Relaxed crystal structures

Co7Zn (Im-3m), relaxed in r2SCAN:
{"group": "Im-3m", "cell": {"a": 5.634}, "sites": [["Zn", "2a", 0, 0, 0], ["Co", "6b", 0, 0.5, 0.5], ["Co", "8c", 0.25, 0.25, 0.25]]}

LiCo7 (Im-3m), relaxed in r2SCAN:
{"group": "Im-3m", "cell": {"a": 5.586}, "sites": [["Li", "2a", 0, 0, 0], ["Co", "6b", 0, 0.5, 0.5], ["Co", "8c", 0.25, 0.25, 0.25]]}

MgCo7 (Im-3m), relaxed in r2SCAN:
{"group": "Im-3m", "cell": {"a": 5.69}, "sites": [["Mg", "2a", 0, 0, 0], ["Co", "6b", 0, 0.5, 0.5], ["Co", "8c", 0.25, 0.25, 0.25]]}

Co7Ni (Im-3m), relaxed in r2SCAN:
{"group": "Im-3m", "cell": {"a": 5.594}, "sites": [["Ni", "2a", 0, 0, 0], ["Co", "6b", 0, 0.5, 0.5], ["Co", "8c", 0.25, 0.25, 0.25]]}

Co7Ni (Im-3m), relaxed in PBE:
{"group": "Im-3m", "cell": {"a": 5.621}, "sites": [["Ni", "2a", 0, 0, 0], ["Co", "6b", 0, 0.5, 0.5], ["Co", "8c", 0.25, 0.25, 0.25]]}

Co4Ni (R-3m), relaxed in r2SCAN:
{"group": "R-3m", "cell": {"a": 3.963, "c": 12.099}, "sites": [["Ni", "3a", 0, 0, 0], ["Co", "6c", 0, 0, 0.2045], ["Co", "6c", 0, 0, 0.4026]]}
